Relaxed structures: P-3m1 Cs2PtC2(11-20) on C2/c BiVO4(010)

1 cell of Cs2PtC2(11-20) on 2 of BiVO4(010), with [0001] along [001]; the film is strained by +4.8% and −1.7% in the plane and −2.5% along its normal. The learned potential PET-MAD placed the film on the substrate, for up to three pairs of terminations. DFT then relaxed up to 6 Å on each side of the interface, with the rest of the substrate held and the rest of the film rigid, and the same atoms of each slab alone.

The interface (16 Bi, 16 C, 16 Cs, 64 O, 8 Pt and 16 V atoms), relaxed in r2SCAN+rVV10:
136
Lattice="5.1104 0 0 0.0033 10.2354 0 0 0 57.6" pbc="T T F"
O 2.406 1.825 6.877
O 0.123 3.327 6.907
O 2.408 6.943 6.877
O 0.125 8.445 6.907
V 1.275 2.559 7.833
V 1.276 7.677 7.833
Bi 3.843 5.098 7.864
Bi 3.845 10.215 7.864
O 0.452 1.229 8.719
O 2.111 3.873 8.73
O 0.453 6.346 8.719
O 2.112 8.99 8.73
O 3.075 1.259 9.675
O 4.592 3.86 9.676
O 3.077 6.377 9.675
O 4.594 8.977 9.676
Bi 1.28 0.001 10.579
V 3.83 2.558 10.575
Bi 1.282 5.119 10.579
V 3.832 7.675 10.575
O 5.068 1.871 11.515
O 2.597 3.245 11.52
O 5.07 6.989 11.515
O 2.599 8.363 11.52
O 2.556 0.724 12.607
O 0.001 4.394 12.607
O 2.557 5.841 12.607
O 0.003 9.512 12.607
V 3.833 0 13.523
Bi 1.278 2.559 13.528
V 3.834 5.118 13.523
Bi 1.28 7.677 13.528
O 4.546 1.271 14.445
O 3.121 3.847 14.445
O 4.548 6.388 14.445
O 3.123 8.965 14.445
O 1.991 1.271 15.512
O 0.566 3.847 15.512
O 1.992 6.388 15.512
O 0.568 8.965 15.512
V 1.278 0 16.434
Bi 3.834 2.559 16.429
V 1.279 5.118 16.434
Bi 3.835 7.677 16.429
O 0.001 0.724 17.35
O 2.556 4.394 17.35
O 0.002 5.841 17.35
O 2.558 9.512 17.35
O 2.555 1.835 18.389
O 0.001 3.282 18.389
O 2.557 6.953 18.389
O 0.003 8.4 18.389
Bi 3.833 0 19.31
V 1.278 2.559 19.305
Bi 3.834 5.118 19.31
V 1.28 7.676 19.305
O 0.565 1.288 20.227
O 1.992 3.83 20.227
O 0.567 6.406 20.227
O 1.993 8.947 20.227
O 3.12 1.288 21.295
O 4.547 3.829 21.295
O 3.122 6.406 21.295
O 4.548 8.947 21.295
Bi 1.278 0 22.212
V 3.834 2.559 22.217
Bi 1.279 5.118 22.212
V 3.835 7.677 22.217
O 0 1.835 23.133
O 2.557 3.282 23.133
O 0.002 6.953 23.133
O 2.558 8.4 23.133
O 5.028 9.52 24.132
O 2.538 0.737 24.248
O 5.11 4.423 24.235
O 2.571 5.827 24.158
V 3.853 0.015 25.128
V 3.813 5.104 25.107
Bi 1.248 7.634 25.064
Bi 1.369 2.518 25.187
O 4.609 1.248 25.974
O 3.108 3.871 26.032
O 3.038 8.929 26.048
O 4.538 6.399 26.059
O 0.413 8.96 26.858
O 2.076 1.263 27.036
O 1.985 6.522 27.027
O 0.539 3.838 27.571
Bi 3.773 7.757 27.705
V 1.276 10.188 27.808
V 1.45 5.232 28.143
Bi 3.974 2.675 28.452
O 0.088 0.596 28.796
O 2.925 4.695 28.786
O 2.357 9.314 28.813
O 0.65 6.03 29.354
C 1.077 2.644 31.231
C 2.332 2.629 31.25
Pt 4.265 2.643 31.169
Cs 3.202 6.006 31.252
Cs 0.707 9.523 31.266
Cs 2.966 0.888 34.04
Cs 0.784 4.429 33.992
C 1.184 7.764 34.078
C 2.444 7.787 34.075
Pt 4.37 7.78 34.087
C 1.24 2.644 36.777
C 2.502 2.67 36.777
Pt 4.426 2.655 36.779
Cs 2.99 6.052 36.778
Cs 0.725 9.497 36.776
Cs 2.989 0.934 39.526
Cs 0.724 4.379 39.524
C 1.242 7.762 39.526
C 2.504 7.788 39.526
Pt 4.428 7.772 39.527
C 1.24 2.644 42.274
C 2.502 2.67 42.274
Pt 4.426 2.655 42.276
Cs 2.99 6.052 42.275
Cs 0.725 9.497 42.273
Cs 2.989 0.934 45.023
Cs 0.724 4.379 45.022
C 1.242 7.762 45.023
C 2.504 7.788 45.023
Pt 4.428 7.772 45.024
Cs 3.035 5.942 47.625
Cs 0.721 9.559 47.644
C 2.568 2.627 48.05
C 1.307 2.655 48.046
Pt 4.492 2.646 48.081
C 1.324 7.746 50.182
C 2.583 7.712 50.182
Pt 4.509 7.72 50.189
Cs 2.715 0.518 50.712
Cs 1.189 4.71 50.73

The strained slab of P-3m1 Cs2PtC2(11-20) alone (16 C, 16 Cs and 8 Pt atoms), relaxed in r2SCAN+rVV10:
40
Lattice="5.1104 0 0 0.0033 10.2354 0 0 0 33.6" pbc="T T F"
Cs 2.714 5.671 7.061
Cs 0.895 9.83 7.062
C 2.424 2.608 7.403
Pt 4.349 2.632 7.418
C 1.164 2.656 7.402
C 1.178 7.746 9.714
C 2.443 7.743 9.716
Pt 4.365 7.744 9.702
Cs 2.967 0.867 10.014
Cs 0.65 4.384 10.015
C 1.2 2.606 12.675
C 2.462 2.632 12.675
Pt 4.386 2.616 12.677
Cs 2.951 6.013 12.676
Cs 0.686 9.459 12.674
Cs 2.949 0.895 15.424
Cs 0.684 4.341 15.423
C 1.202 7.723 15.424
C 2.464 7.75 15.424
Pt 4.388 7.734 15.425
C 1.2 2.606 18.173
C 2.462 2.632 18.173
Pt 4.386 2.616 18.174
Cs 2.951 6.013 18.173
Cs 0.686 9.459 18.171
Cs 2.949 0.895 20.922
Cs 0.684 4.341 20.92
C 1.202 7.723 20.921
C 2.464 7.75 20.921
Pt 4.388 7.734 20.922
Cs 2.996 5.904 23.523
Cs 0.681 9.521 23.542
C 1.268 2.616 23.945
C 2.529 2.588 23.948
Pt 4.452 2.607 23.979
C 1.284 7.707 26.08
C 2.543 7.674 26.081
Pt 4.469 7.681 26.088
Cs 2.675 0.48 26.61
Cs 1.149 4.671 26.628

The interface (16 Bi, 16 C, 16 Cs, 64 O, 8 Pt and 16 V atoms), relaxed in r2SCAN+rVV10:
136
Lattice="5.1104 0 0 0.0033 10.2354 0 0 0 57.6" pbc="T T F"
O 2.017 1.145 6.802
O 0.517 3.979 6.806
O 2.018 6.263 6.802
O 0.519 9.097 6.806
V 1.276 0.001 7.744
V 1.277 5.119 7.744
Bi 3.841 2.563 7.777
Bi 3.843 7.68 7.777
O 5.075 0.831 8.65
O 2.606 4.291 8.63
O 5.077 5.949 8.65
O 2.608 9.409 8.63
O 2.585 1.801 9.589
O 5.09 3.321 9.582
O 2.587 6.919 9.589
O 5.092 8.439 9.582
Bi 3.835 -0.001 10.487
V 1.279 2.558 10.485
Bi 3.837 5.117 10.487
V 1.281 7.675 10.485
O 0.594 1.327 11.431
O 1.96 3.794 11.425
O 0.595 6.445 11.431
O 1.961 8.912 11.425
O 3.12 1.288 12.533
O 4.547 3.829 12.533
O 3.122 6.406 12.533
O 4.548 8.947 12.533
Bi 1.278 0 13.449
Bi 1.279 5.118 13.449
V 3.834 2.559 13.454
V 3.835 7.677 13.454
O 0 1.835 14.37
O 2.557 3.282 14.37
O 0.002 6.953 14.37
O 2.558 8.4 14.37
O 2.556 0.724 15.409
O 0.001 4.394 15.409
O 2.557 5.841 15.409
O 0.003 9.512 15.409
V 3.833 0 16.325
Bi 1.278 2.559 16.33
V 3.834 5.118 16.325
Bi 1.28 7.677 16.33
O 4.546 1.271 17.247
O 3.121 3.847 17.247
O 4.548 6.388 17.247
O 3.123 8.965 17.247
O 1.991 1.271 18.315
O 0.566 3.847 18.315
O 1.992 6.388 18.315
O 0.568 8.965 18.315
V 1.278 0 19.236
Bi 3.834 2.559 19.232
V 1.279 5.118 19.236
Bi 3.835 7.677 19.232
O 0.001 0.724 20.153
O 2.556 4.394 20.153
O 0.002 5.841 20.153
O 2.558 9.512 20.153
O 2.555 1.835 21.191
O 0.001 3.282 21.191
O 2.557 6.953 21.191
O 0.003 8.4 21.191
Bi 3.833 0 22.112
V 1.278 2.559 22.107
Bi 3.834 5.118 22.112
V 1.28 7.676 22.107
O 0.565 1.288 23.029
O 1.992 3.83 23.029
O 0.567 6.406 23.029
O 1.993 8.947 23.029
O 3.163 1.397 24.123
O 4.539 3.797 24.133
O 3.104 6.403 24.116
O 4.559 8.96 24.117
V 3.832 7.677 25.032
V 3.838 2.59 25.087
Bi 1.248 5.236 25.057
Bi 1.291 10.112 25.061
O 0.053 1.743 25.954
O 2.508 3.402 25.954
O 5.045 6.92 25.963
O 2.597 8.399 25.963
O 2.625 0.901 26.826
O 5.006 4.212 26.835
O 0.131 9.441 26.992
O 2.396 5.911 27.19
Bi 1.26 2.55 27.597
V 3.923 0.078 27.741
V 3.798 5.055 27.846
Bi 1.32 7.656 28.295
O 4.734 6.13 28.721
O 3.096 9.245 28.703
O 4.647 1.222 28.77
O 3.197 3.93 28.933
Cs 0.28 4.342 31.018
Cs 2.954 0.737 31.117
Pt 1.488 7.658 31.098
C 3.415 7.659 31.212
C 4.67 7.676 31.222
Pt 1.632 2.569 33.914
C 3.557 2.574 33.904
C 4.819 2.564 33.901
Cs 3.099 5.892 33.906
Cs 0.194 9.457 33.927
Cs 3.073 0.85 36.648
Cs 0.23 4.295 36.65
C 3.592 7.703 36.649
C 4.854 7.677 36.649
Pt 1.668 7.692 36.651
Pt 1.666 2.575 39.399
C 3.591 2.585 39.398
C 4.853 2.559 39.398
Cs 3.075 5.968 39.397
Cs 0.232 9.413 39.398
Cs 3.073 0.85 42.145
Cs 0.23 4.295 42.147
Pt 1.668 7.692 42.148
C 3.592 7.703 42.147
C 4.854 7.677 42.146
Pt 1.666 2.575 44.896
C 3.591 2.585 44.895
C 4.853 2.559 44.895
Cs 3.075 5.968 44.894
Cs 0.232 9.413 44.895
Cs 3.068 0.788 47.516
Cs 0.275 4.405 47.497
C 3.66 7.692 47.918
C 4.921 7.72 47.922
Pt 1.734 7.701 47.953
Pt 1.748 2.627 50.061
C 3.673 2.601 50.054
C 4.932 2.635 50.055
Cs 3.54 5.637 50.602
Cs 5.069 9.829 50.584
